Relaxed structures: Fm-3m NbN(100) on Pnma AlO2H(100)

6 cells of NbN(100) on 5 of AlO2H(100), with [01-3] along [02-1]; the film is strained by +4.3% and +1.7% in the plane and −0.9% along its normal. The learned potential PET-MAD placed the film on the substrate, for up to three pairs of terminations. DFT then relaxed up to 6 Å on each side of the interface, with the rest of the substrate held and the rest of the film rigid, and the same atoms of each slab alone.

The interface (40 Al, 40 H, 36 N, 36 Nb and 80 O atoms), relaxed in r2SCAN+rVV10:
232
Lattice="-5.6681 4.3595 0 -2.834 -8.719 0 0 0 44.8" pbc="T T F"
O -7.793 -3.798 6.743
O -4.959 -3.798 6.743
O -2.124 -3.798 6.743
H -7.792 -2.831 6.709
H -4.958 -2.831 6.709
H -2.124 -2.831 6.709
O -4.958 0.562 6.743
O -2.124 0.562 6.743
H -4.958 1.529 6.709
H -2.124 1.529 6.709
Al -6.376 -4.547 7.748
Al -3.542 -4.547 7.748
Al -6.376 -0.187 7.748
Al -3.542 -0.187 7.748
Al -0.708 -0.187 7.748
O -4.959 -5.68 8.157
O -2.125 -5.68 8.157
O -4.959 -1.32 8.157
O -2.125 -1.32 8.157
O -4.959 3.039 8.157
O -3.542 -7.822 9.189
O -6.376 -3.462 9.189
O -3.542 -3.462 9.189
O -6.376 0.897 9.189
O -3.542 0.897 9.189
Al -4.959 -6.742 9.659
Al -7.793 -2.383 9.659
Al -4.959 -2.383 9.659
Al -2.125 -2.383 9.659
Al -4.959 1.977 9.659
H -6.378 -4.732 10.193
H -3.544 -4.732 10.193
H -6.378 -0.372 10.193
H -3.544 -0.372 10.193
H -0.71 -0.372 10.193
O -6.376 -5.677 10.514
O -3.542 -5.677 10.514
O -6.376 -1.318 10.514
O -3.542 -1.318 10.514
O -0.708 -1.318 10.514
O -7.794 -3.047 11.532
O -4.96 -3.047 11.532
O -2.126 -3.047 11.532
O -4.96 1.313 11.532
O -2.126 1.313 11.532
H -7.794 -3.992 11.874
H -4.96 -3.992 11.874
H -2.126 -3.992 11.874
H -4.96 0.368 11.874
H -2.126 0.367 11.874
Al -3.542 -6.335 12.369
Al -6.377 -1.976 12.369
Al -3.542 -1.976 12.369
Al -0.709 -1.976 12.369
Al -3.543 2.384 12.369
O -4.96 -5.262 12.883
O -2.126 -5.262 12.883
O -4.96 -0.902 12.883
O -2.126 -0.902 12.883
O -4.96 3.457 12.883
O -3.542 -7.441 13.86
O -6.377 -3.082 13.86
O -3.542 -3.082 13.86
O -6.377 1.278 13.86
O -3.542 1.278 13.86
Al -7.794 -4.155 14.374
Al -4.96 -4.155 14.374
Al -2.126 -4.155 14.374
Al -4.96 0.204 14.374
Al -2.126 0.204 14.374
H -3.543 -6.172 14.869
H -6.377 -1.812 14.869
H -3.542 -1.812 14.869
H -0.709 -1.812 14.869
H -3.543 2.547 14.869
O -6.377 -5.227 15.21
O -3.543 -5.227 15.21
O -6.377 -0.867 15.21
O -3.542 -0.867 15.21
O -0.709 -0.867 15.21
O -7.794 -3.492 16.221
O -4.96 -3.492 16.221
O -2.126 -3.492 16.221
O -4.96 0.867 16.221
O -2.126 0.867 16.221
H -4.96 -6.907 16.562
H -7.794 -2.547 16.562
H -4.96 -2.547 16.562
H -2.126 -2.547 16.562
H -4.96 1.812 16.562
Al -6.377 -4.563 17.058
Al -3.542 -4.563 17.058
Al -6.377 -0.204 17.058
Al -3.542 -0.204 17.058
Al -0.709 -0.204 17.058
O -4.96 -5.637 17.571
O -2.126 -5.637 17.571
O -4.96 -1.278 17.571
O -2.126 -1.278 17.571
O -4.96 3.082 17.571
O -3.542 -7.817 18.549
O -6.377 -3.457 18.549
O -3.542 -3.457 18.549
O -6.377 0.902 18.549
O -3.542 0.902 18.549
Al -4.96 -6.743 19.062
Al -7.794 -2.384 19.062
Al -4.96 -2.384 19.062
Al -2.126 -2.384 19.062
Al -4.96 1.976 19.062
H -6.377 -4.727 19.558
H -3.542 -4.727 19.558
H -6.377 -0.367 19.558
H -3.542 -0.367 19.558
H -0.709 -0.367 19.558
O -6.377 -5.672 19.899
O -3.542 -5.672 19.899
O -6.377 -1.313 19.899
O -3.543 -1.313 19.899
O -0.709 -1.313 19.899
O -7.79 -3.052 20.915
O -4.96 -3.055 20.915
O -2.13 -3.048 20.898
O -4.944 1.315 20.908
O -2.138 1.316 20.917
H -7.792 -3.995 21.229
H -4.952 -4 21.229
H -2.118 -3.994 21.211
H -4.965 0.365 21.213
H -2.136 0.367 21.22
Al -3.546 -1.99 21.747
Al -3.535 -6.347 21.781
Al -6.378 -2.005 21.803
Al -0.708 -1.973 21.757
Al -3.541 2.38 21.772
O -4.959 -0.92 22.243
O -2.138 -0.909 22.246
O -4.946 -5.284 22.283
O -2.122 -5.276 22.255
O -4.959 3.44 22.282
O -3.544 -7.454 23.228
O -3.531 -3.058 23.246
O -6.367 1.307 23.192
O -6.372 -3.126 23.265
O -3.563 1.287 23.293
Al -7.793 -4.176 23.715
Al -4.938 -4.171 23.725
Al -2.077 -4.163 23.679
Al -4.999 0.159 23.691
Al -2.151 0.194 23.668
H -3.59 -1.68 24.37
H -3.487 2.679 24.417
O -6.29 -5.096 24.699
O -3.599 -0.739 24.676
O -6.376 -0.555 24.654
O -3.457 -4.817 24.772
O -0.811 -0.468 24.773
H -0.924 -1.398 25.043
H -3.433 -5.715 25.166
H -6.352 -0.554 25.692
N -4.882 -3.243 26.877
N -1.969 -2.02 26.89
N -3.458 -6.291 27.078
N -7.748 -4.79 27.094
Nb -3.874 -1.087 27.122
N -3.486 1.072 27.099
Nb -5.616 -5.393 27.241
Nb -2.978 -4.198 27.196
N -6.286 -0.391 27.189
Nb -1.377 0.157 27.221
Nb -6.895 -2.822 27.259
Nb -5.639 1.848 27.296
Nb -2.074 -1.683 29.136
Nb -4.886 -3.4 29.168
N -4.282 -1.214 29.194
Nb -3.35 -6.046 29.269
N -5.566 -5.656 29.311
Nb -7.617 -4.712 29.306
N -2.754 -3.814 29.256
N -7 -2.552 29.299
Nb -6.441 -0.405 29.307
N -1.228 0.485 29.294
Nb -3.406 0.888 29.337
N -5.571 1.798 29.287
N -2.044 -1.924 31.329
Nb -5.688 -5.269 31.431
Nb -2.571 -4.071 31.415
N -4.707 -3.235 31.374
Nb -4.032 -1.024 31.41
Nb -1.534 0.207 31.445
Nb -5.737 1.554 31.439
N -5.06 3.816 31.447
N -3.467 -6.218 31.473
Nb -6.897 -2.857 31.473
N -6.215 -0.676 31.458
N -3.501 1.244 31.47
Nb -3.474 -6.211 33.574
N -5.599 -5.485 33.574
Nb -7.725 -4.758 33.574
N -2.765 -4.031 33.574
Nb -4.891 -3.305 33.574
N -7.016 -2.578 33.574
Nb -2.057 -1.852 33.574
N -4.183 -1.125 33.574
Nb -6.308 -0.398 33.574
N -1.349 0.328 33.574
Nb -3.474 1.055 33.574
N -5.599 1.781 33.574
N -3.466 -6.195 35.718
N -7.717 -4.742 35.718
N -4.883 -3.289 35.718
N -2.049 -1.836 35.718
N -6.3 -0.383 35.718
N -3.466 1.071 35.718
Nb -5.591 -5.471 35.865
Nb -2.757 -4.018 35.865
Nb -7.008 -2.565 35.865
Nb -4.174 -1.112 35.865
Nb -1.34 0.342 35.865
Nb -5.591 1.795 35.865
Nb -3.466 -6.204 37.78
Nb -7.718 -4.751 37.78
Nb -4.883 -3.298 37.78
Nb -2.05 -1.845 37.78
Nb -6.301 -0.391 37.78
Nb -3.466 1.062 37.78
N -5.589 -5.475 38.04
N -2.755 -4.022 38.04
N -7.006 -2.569 38.04
N -4.171 -1.116 38.04
N -1.337 0.338 38.04
N -5.589 1.791 38.04

The strained slab of Fm-3m NbN(100) alone (36 N and 36 Nb atoms), relaxed in r2SCAN+rVV10:
72
Lattice="-5.6681 4.3595 0 -2.834 -8.719 0 0 0 25.6" pbc="T T F"
N -3.493 -6.423 7.135
N -7.663 -4.979 7.197
N -6.335 -0.568 7.201
N -3.418 0.885 7.231
N -4.855 -3.481 7.371
N -2.015 -1.883 7.443
Nb -5.633 -5.682 7.494
Nb -2.798 -4.413 7.527
Nb -7.044 -2.817 7.534
Nb -4.225 -1.083 7.528
Nb -1.134 0.162 7.495
Nb -5.571 1.532 7.543
Nb -3.45 -6.241 9.428
N -5.679 -5.706 9.517
Nb -7.741 -4.755 9.5
N -6.905 -2.588 9.549
Nb -6.194 -0.395 9.461
N -1.404 0.356 9.509
Nb -3.591 0.869 9.491
N -2.652 -4.049 9.574
Nb -4.843 -3.593 9.586
Nb -2.002 -1.816 9.633
N -4.171 -1.375 9.561
N -5.599 1.831 9.59
N -3.472 -6.504 11.624
Nb -5.398 -5.471 11.717
N -7.711 -4.911 11.708
N -4.841 -3.228 11.733
Nb -7.042 -2.743 11.72
Nb -4.051 -1.086 11.727
N -6.324 -0.573 11.675
Nb -1.454 0.08 11.701
N -3.372 1.123 11.662
Nb -5.499 1.478 11.735
Nb -2.897 -4.326 11.752
N -2.026 -2.137 11.767
Nb -3.454 -6.294 13.863
N -5.58 -5.568 13.863
Nb -7.705 -4.841 13.863
N -2.746 -4.114 13.863
Nb -4.871 -3.388 13.863
N -6.997 -2.661 13.863
Nb -2.037 -1.935 13.863
N -4.163 -1.208 13.863
Nb -6.288 -0.481 13.863
N -1.329 0.245 13.863
Nb -3.454 0.972 13.863
N -5.58 1.698 13.863
N -3.447 -6.278 16.007
N -7.698 -4.825 16.007
N -4.864 -3.372 16.007
N -2.03 -1.919 16.007
N -6.281 -0.466 16.007
N -3.447 0.988 16.007
Nb -5.571 -5.554 16.154
Nb -2.737 -4.101 16.154
Nb -6.988 -2.648 16.154
Nb -4.154 -1.195 16.154
Nb -1.32 0.259 16.154
Nb -5.571 1.712 16.154
Nb -3.447 -6.287 18.069
Nb -7.698 -4.834 18.069
Nb -4.864 -3.381 18.069
Nb -2.03 -1.928 18.069
Nb -6.281 -0.474 18.069
Nb -3.447 0.979 18.069
N -5.569 -5.558 18.328
N -2.735 -4.105 18.328
N -6.986 -2.652 18.328
N -4.152 -1.199 18.328
N -1.318 0.255 18.328
N -5.569 1.708 18.328
